Relaxed structures from a DFT study of CCC adsorbed on Al-terminated Al3Ti(110)

They can include metastable forms and reference structures, such as a clean host or a free molecule. Learned potentials proposed many of the starting structures, and made any amorphous part.

A slab (Al66C3Ti18), relaxed in rev-vdW-DF2 with the first 48 atoms held:
87
Lattice="10.842 0 0 -2.7105 12.9145 0 0 0 22.5" pbc="T T F"
Al 1.355 2.152 6
Al 4.066 2.152 6
Al 6.776 2.152 6
Al 9.487 2.152 6
Al -1.355 6.457 6
Al 1.355 6.457 6
Al 4.066 6.457 6
Al 6.776 6.457 6
Al -1.355 10.762 6
Al 1.355 10.762 6
Al 4.066 10.762 6
Al 6.776 10.762 6
Al 0 0 7.355
Ti 2.711 0 7.355
Al 5.421 0 7.355
Ti 8.132 0 7.355
Ti 0 4.305 7.355
Al 2.71 4.305 7.355
Ti 5.421 4.305 7.355
Al 8.132 4.305 7.355
Al 0 8.61 7.355
Ti 2.711 8.61 7.355
Al 5.421 8.61 7.355
Ti 8.131 8.61 7.355
Al 1.355 2.152 8.71
Al 4.066 2.152 8.71
Al 6.776 2.152 8.71
Al 9.487 2.152 8.71
Al -1.355 6.457 8.71
Al 1.355 6.457 8.71
Al 4.066 6.457 8.71
Al 6.776 6.457 8.71
Al -1.355 10.762 8.71
Al 1.355 10.762 8.71
Al 4.066 10.762 8.71
Al 6.776 10.762 8.71
Ti 0 0 10.066
Al 2.711 0 10.066
Ti 5.421 0 10.066
Al 8.132 0 10.066
Al 0 4.305 10.066
Ti 2.71 4.305 10.066
Al 5.421 4.305 10.066
Ti 8.132 4.305 10.066
Ti 0 8.61 10.066
Al 2.711 8.61 10.066
Ti 5.421 8.61 10.066
Al 8.131 8.61 10.066
Al 1.343 2.156 11.445
Al 4.061 2.153 11.401
Al 6.781 2.154 11.401
Al 9.499 2.158 11.445
Al -1.344 6.453 11.445
Al 1.343 6.451 11.445
Al 4.061 6.455 11.401
Al 6.781 6.457 11.401
Al -1.355 10.762 11.407
Al 1.355 10.754 11.406
Al 4.066 10.762 11.406
Al 6.777 10.77 11.406
Ti 5.421 4.305 12.741
Ti 8.124 0.001 12.783
Ti 2.717 8.608 12.783
Ti 8.125 8.618 12.788
Ti 0.006 12.906 12.788
Ti 0 4.305 12.895
Al 2.752 4.306 12.868
Al 8.089 4.304 12.868
Al 0.001 8.621 12.9
Al 8.129 12.904 12.9
Al 5.42 8.622 12.968
Al 2.711 12.902 12.968
Al 1.489 2.02 14.142
Al 9.351 2.022 14.143
Al 4.108 2.163 14.052
Al 6.73 2.164 14.055
Al 4.11 6.446 14.055
Al 6.732 6.446 14.052
Al 1.489 6.589 14.144
Al 9.351 6.59 14.142
Al -1.356 10.762 14.07
Al 1.36 10.763 14.065
Al 4.065 10.762 14.061
Al 6.771 10.761 14.065
C 0 3.007 14.979
C -0.002 5.603 14.978
C -0.001 4.305 15.188

A slab (Al66C3Ti18), relaxed in rev-vdW-DF2 with the first 48 atoms held:
87
Lattice="10.842 0 0 -2.7105 12.9145 0 0 0 22.5" pbc="T T F"
Al 1.355 2.152 6
Al 4.066 2.152 6
Al 6.776 2.152 6
Al 9.487 2.152 6
Al -1.355 6.457 6
Al 1.355 6.457 6
Al 4.066 6.457 6
Al 6.776 6.457 6
Al -1.355 10.762 6
Al 1.355 10.762 6
Al 4.066 10.762 6
Al 6.776 10.762 6
Al 0 0 7.355
Ti 2.711 0 7.355
Al 5.421 0 7.355
Ti 8.132 0 7.355
Ti 0 4.305 7.355
Al 2.71 4.305 7.355
Ti 5.421 4.305 7.355
Al 8.132 4.305 7.355
Al 0 8.61 7.355
Ti 2.711 8.61 7.355
Al 5.421 8.61 7.355
Ti 8.131 8.61 7.355
Al 1.355 2.152 8.71
Al 4.066 2.152 8.71
Al 6.776 2.152 8.71
Al 9.487 2.152 8.71
Al -1.355 6.457 8.71
Al 1.355 6.457 8.71
Al 4.066 6.457 8.71
Al 6.776 6.457 8.71
Al -1.355 10.762 8.71
Al 1.355 10.762 8.71
Al 4.066 10.762 8.71
Al 6.776 10.762 8.71
Ti 0 0 10.066
Al 2.711 0 10.066
Ti 5.421 0 10.066
Al 8.132 0 10.066
Al 0 4.305 10.066
Ti 2.71 4.305 10.066
Al 5.421 4.305 10.066
Ti 8.132 4.305 10.066
Ti 0 8.61 10.066
Al 2.711 8.61 10.066
Ti 5.421 8.61 10.066
Al 8.131 8.61 10.066
Al 1.351 2.147 11.396
Al 4.067 2.151 11.409
Al 6.776 2.155 11.4
Al 9.472 2.176 11.438
Al -1.342 6.454 11.39
Al 1.36 6.457 11.404
Al 4.063 6.455 11.4
Al 6.781 6.462 11.396
Al -1.336 10.756 11.384
Al 1.369 10.761 11.411
Al 4.077 10.766 11.434
Al 6.791 10.747 11.485
Ti 8.161 8.588 12.75
Ti 2.732 0.014 12.775
Ti 0.028 4.305 12.778
Ti 5.422 4.348 12.781
Al 5.391 8.543 12.812
Ti 2.703 8.595 12.765
Al 0.109 0.039 12.872
Al 2.736 4.373 12.932
Al 8.124 4.354 12.92
Al 0.014 8.601 12.948
Ti 5.432 12.859 12.874
Al 5.416 0.008 12.953
Al 1.438 2.259 14.045
Al 6.752 2.255 14.036
Al -1.331 6.446 14.046
Al -1.315 10.764 14.027
Al 4.096 2.183 14.056
Al 1.363 6.47 14.061
Al 4.066 6.479 14.074
Al 6.803 6.47 14.068
Al 3.909 10.619 14.119
Al 1.31 10.762 14.061
Al 9.537 2.476 14.236
C 9.645 0.54 14.419
Al 6.923 10.123 14.389
C 6.234 12.451 14.92
C 5.485 11.376 14.979
